Relaxed structures from a DFT study of a regular Zn-O bond near the interface of amorphous SiO2 on amorphous InGaZnO4 (model 2)

They can include metastable forms and reference structures, such as a clean host or a free molecule. Learned potentials proposed many of the starting structures, and made any amorphous part.

A reaction's end (Ga20H2In20O151Si35Zn20), relaxed in r2SCAN:
248
Lattice="11 0 0 0 11 0 0 0 26.7144" pbc="T T T"
In 10.964 9.038 0.012
In 8.444 5.882 0.133
O 3.495 9.049 0.128
Zn 9.012 1.178 0.238
O 6.991 1.546 0.158
Zn 10.714 3.537 0.612
O 7.21 4.065 0.629
O 6.714 6.984 0.738
O 6.772 9.56 0.872
Zn 5.889 0.267 0.978
O 9.723 10.54 0.966
Ga 2.518 10.509 1.079
Zn 2.645 7.555 1.219
O 9.687 7.779 1.222
O 3.941 6.223 1.643
Zn 2.355 2.521 1.711
O 4.21 0.054 1.757
O 9.537 2.42 1.801
O 1.404 9.165 1.781
O 1.031 4.053 2.001
O 1.607 0.83 2.142
O 9.107 5.333 2.116
In 8.45 9.225 2.229
Zn 10.552 0.707 2.43
Zn 10.684 6.585 2.356
In 7.885 3.436 2.607
In 5.708 6.627 2.553
O 3.54 3.308 2.933
O 1.473 6.823 2.909
In 2.816 5.218 3.14
O 6.582 1.971 3.326
O 7.455 7.632 3.429
Ga 4.546 10.248 3.416
O 8.918 10.796 3.511
O 6.746 5.061 3.633
Ga 1.61 8.579 3.607
O 3.516 8.741 3.66
O 6.343 10.165 3.731
In 0.036 3.583 3.76
Ga 8.478 5.986 3.84
Zn 4.801 2.369 4.004
O 0.143 1.616 4.232
Zn 1.901 0.811 4.254
Ga 7.337 0.643 4.406
O 9.138 4.066 4.403
O 4.421 6.233 4.36
O 10.046 6.76 4.422
O 3.844 0.599 4.465
O 0.897 9.996 4.588
O 1.52 4.616 5.047
Zn 10.063 0.068 5.12
Zn 6.859 8.655 5.087
Ga 5.698 5.124 5.309
Ga 3.696 7.683 5.402
O 1.775 7.755 5.507
O 8.613 1.326 5.613
O 4.541 3.621 5.571
O 5.007 8.97 5.935
Ga 2.738 3.591 6.103
In 0.227 6.296 6.094
O 6.629 6.703 6.095
O 8.281 9.544 6.075
O 6.159 0.927 6.193
O 2.336 1.771 6.248
In 9.02 3.219 6.398
O 7.018 4.19 6.372
Ga 1.062 9.442 6.428
In 4.294 0.017 6.476
O 3.961 6.603 6.948
O 10.95 10.926 6.9
O 9.53 5.277 7.097
Zn 6.137 2.649 7.217
O 2.662 9.856 7.226
Zn 7.851 0.345 7.251
Ga 7.716 5.758 7.287
Ga 0.865 1.435 7.376
O 10.867 2.971 7.405
O 10.841 8.273 7.4
Zn 5.524 7.698 7.465
Ga 9.018 8.79 7.545
O 2.787 4.061 7.876
O 8.028 2.214 8.097
O 1.046 6.033 8.133
Ga 2.96 5.913 8.303
O 8.155 7.368 8.332
O 4.407 0.564 8.547
Zn 0.016 4.438 8.667
Zn 3.329 2.421 8.795
O 8.344 10.076 8.758
O 1.652 1.341 9.042
O 5.407 3.008 8.961
O 7.203 5.173 9.026
O 5.364 8.692 9.028
In 3.481 9.682 9.146
Ga 0.638 7.759 9.169
O 2.554 7.674 9.449
O 4.24 5.754 9.688
Ga 8.594 2.627 9.774
Ga 8.698 6.115 9.78
Ga 5.662 4.59 9.87
O 0.497 9.515 9.99
Zn 9.815 10.489 9.984
O 9.472 4.31 10.117
O 9.939 1.422 10.151
O 10.294 7.031 10.174
In 7.006 8.886 10.246
In 5.296 1.288 10.366
Ga 0.683 1.87 10.482
O 3.672 2.532 10.765
O 1.001 3.698 10.781
Ga 3.713 7.008 11.031
O 3.442 10.525 11.046
O 7.353 2.091 11.074
O 7.836 7.049 11.144
O 6.076 10.567 11.273
O 8.703 9.669 11.491
Ga 2.713 3.793 11.573
O 5.908 4.668 11.711
In 1.527 9.999 11.741
O 5.28 7.806 11.837
Zn 10.517 4.538 11.866
O 0.886 0.989 12.08
O 3.016 5.559 12.074
O 2.669 8.155 12.148
In 9.586 7.872 12.221
In 7.625 0.33 12.41
Zn 6.933 3.327 12.642
O 10.653 6.188 12.748
In 6.637 6.351 12.748
In 4.371 9.576 12.71
Zn 1.392 6.912 12.884
O 2.601 3.264 13.333
O 0.265 8.919 13.276
O 6.211 1.77 13.466
O 10.341 3.408 13.627
O 8.049 4.662 13.571
O 8.977 0.62 13.846
O 8.083 7.518 13.817
O 2.425 10.27 13.828
In 0.937 1.998 13.857
In 3.453 4.957 14.137
O 5.583 10.41 14.152
O 5.178 6.167 14.376
Si 1.102 9.648 14.502
Si 9.177 4.051 14.593
O 1.841 6.126 14.612
Si 5.623 0.923 14.727
H 1.075 5.653 14.962
O 0.152 10.904 14.987
Si 9.509 10.869 15.143
O 4.161 1.47 15.183
Si 8.026 8.046 15.344
O 8.889 9.4 15.361
O 8.361 2.985 15.503
O 1.643 2.429 15.681
O 9.879 5.029 15.743
Si 5.182 7.137 15.711
O 3.819 7.998 15.722
O 6.441 8.126 15.719
O 1.301 8.695 15.789
O 6.615 1.087 16.019
Si 3.175 2.366 16.077
O 3.897 3.927 16.097
O 9.199 0.695 16.489
Si 8.002 1.775 16.509
O 8.631 7.121 16.517
Si 2.474 7.983 16.639
O 5.147 6.128 16.97
Si 9.354 5.809 17.085
O 2.151 6.476 17.152
Si 4.695 4.639 17.384
H 1.228 6.267 17.358
O 3.194 1.926 17.613
O 6.01 3.801 17.72
O 7.984 2.297 18.042
O 8.358 4.929 17.99
O 2.753 8.813 18.009
O 10.547 6.296 18.105
O 0.801 0.779 18.435
Si 7.417 3.726 18.522
O 3.777 4.639 18.685
Si 2.094 1.749 18.769
O 1.461 3.16 19.262
O 10.011 9.808 19.324
Si 2.674 8.176 19.503
Si 10.908 0.148 19.636
Si 10.884 6.616 19.699
O 3.735 7.01 19.782
O 1.198 7.548 19.755
O 3.029 1.041 19.88
O 7.275 3.814 20.124
Si 3.828 5.44 20.093
O 9.873 1.202 20.326
O 0.112 5.163 20.401
O 9.727 7.486 20.448
O 3.079 9.366 20.5
Si 1.264 4.024 20.619
Si 9.316 9.053 20.631
O 5.223 5.247 20.832
O 0.99 10.827 20.825
O 7.705 9.13 20.93
Si 2.598 10.854 20.878
O 2.618 4.842 20.976
Si 6.462 4.407 21.402
Si 9.36 0.671 21.782
O 0.983 2.936 21.785
O 7.741 0.613 21.868
O 9.809 10.06 21.859
Si 7.191 10.092 22.176
O 3.243 0.259 22.278
O 5.873 3.178 22.281
O 7.337 5.41 22.289
O 5.583 10.03 22.255
O 9.995 1.617 22.918
Si 0.439 2.321 23.175
Si 4.485 10.794 23.173
O 8.749 7.449 23.318
O 9.621 5.04 23.406
Si 8.248 5.909 23.532
Si 5.416 2.682 23.732
O 7.781 9.774 23.661
O 5.219 1.083 23.816
O 1.315 1.241 24.025
O 3.981 3.337 24.196
O 0.466 3.519 24.241
O 0.934 6.039 24.26
Si 8.824 8.716 24.334
O 3.854 9.894 24.339
Si 10.771 4.934 24.508
O 6.548 3.095 24.821
O 3.22 7.342 24.79
O 10.278 9.197 24.78
O 7.596 5.722 24.967
Si 2.05 6.383 25.378
O 5.567 8.348 25.431
Si 3.984 8.661 25.359
Si 1.178 1.282 25.65
Si 3.458 3.524 25.717
O 8.135 8.279 25.762
O 2.734 4.957 25.889
O 10.238 4.946 26.059
O 10.77 1.856 26.209
O 2.378 2.357 26.241
O 1.505 10.815 26.24
Si 6.382 3.029 26.433
Si 6.72 8.319 26.528
O 1.289 7.163 26.57
O 4.753 3.209 26.688
